CaLi2S2 (P-3m1)

This crystal was built from CaH2S2 (P-3m1; itself a constructed crystal) by replacing H by Li.

The geometry is from r2SCAN+D3(BJ) (VASP, 520 eV cutoff) under symmetry constraints. Single-point runs followed with the hybrid HSE06+D3(BJ) (VASP).

Computing times, on virtual CPUs of a shared Intel Xeon server
Method | k-points | One run
r2SCAN+D3(BJ) (VASP) | 6×6×4 | 50 s on 1 CPU
mBEEF (VASP) | 6×6×4 | 69 s on 1 CPU
HSE06+D3(BJ) (VASP) | 3×3×2 | 45 s on 1 CPU
HSE06+BSE (VASP) | 9×9×6 | 32 min on 16 CPUs
One run is the wall time to compute the 5-atom cell from scratch, at fixed geometry with those k-points, plus any analysis of its bands, orbitals and charges, which differs between methods. The time of a method with +BSE in its name includes its semilocal bands and screening, but not the run whose gap it borrows.

An atom moved by 1.1 Å as the cell relaxed, so its bonds may not be those that it was built with. The cell's proportions changed by 23% as it relaxed. The formation energy's elemental references include the S8 molecule. A mobility here is the drift mobility that phonons alone allow, with no impurities, defects or alloy disorder; a Hall mobility can be 0.6 to 2 times that. It is from the Boltzmann equation at the r2SCAN+D3(BJ) geometry, with bands fitted to a separate HSE06 run and spin–orbit coupling added. The phonons and couplings are PBEsol's, as the program for them takes no meta-GGA. The phonons are adjusted to match the speeds of sound and zone-centre vibrations of r2SCAN+D3(BJ) (VASP), and PBEsol's permittivity is lowered by a rule tuned to measured ones. In tests with r2SCAN the mobility was 0.7 to 1.2 times the highest measured one for the purest crystals (Si, Ge, GaAs and InP). Across 33 crystals this ratio was typically 1.3, as it was with PBEsol, and between 0.8 and 5 in four cases out of five. A change of under about 10% can be numerical.

The crystal is trigonal (P-3m1). Its primitive cell in POSCAR format:
CaLi2S2
1.0
3.9849 0 0
-1.9924 3.451 0
0 0 6.5602
Li S Ca
2 2 1
Direct
0.3333 0.6667 0.6221
0.6667 0.3333 0.3779
0.3333 0.6667 0.2517
0.6667 0.3333 0.7483
0 0 0

Property | r2SCAN+D3(BJ) | HSE06+D3(BJ)
Band gap (eV) | 3.75 | 4.38
Formation energy (eV/atom) | −1.980 | n/a
Volume per atom (Å³) | 18.04 | n/a
Electron mobility at 300 K (mean over directions), in cm²/(V s) | 30.1 | n/a

In r2SCAN+D3(BJ) the gap is indirect; the valence edge is mainly S p; the conduction edge is mainly Ca d. Excitons were added by the Bethe-Salpeter equation (HSE06+BSE, in VASP), on PBEsol bands moved rigidly to the gap of HSE06+D3(BJ). In tests, such excitons' binding energies lay up to 35% above those of published calculations. The ions are held still. In a polar crystal their screening weakens the real binding, at times severalfold if it is well under 1 eV. The equation's k-mesh and limited bands can put its refractive index 5% off, or 10% near the absorption edge. HSE06's gap is often 1 to 3 eV too narrow in a wide-gap crystal, and about 1 eV in a thin film, which puts the excitons too low by as much, and an index up to 15% too high. In HSE06+BSE, the lowest direct exciton's binding energy is 0.54 eV, the lowest bright exciton's energy is 4.64 eV and the mean refractive index at 589 nm is 2.33. The binding energy counts from the smallest direct gap, and that exciton is dark or weak.

At 0 K, r2SCAN+D3(BJ) finds no imaginary vibration at the zone centre.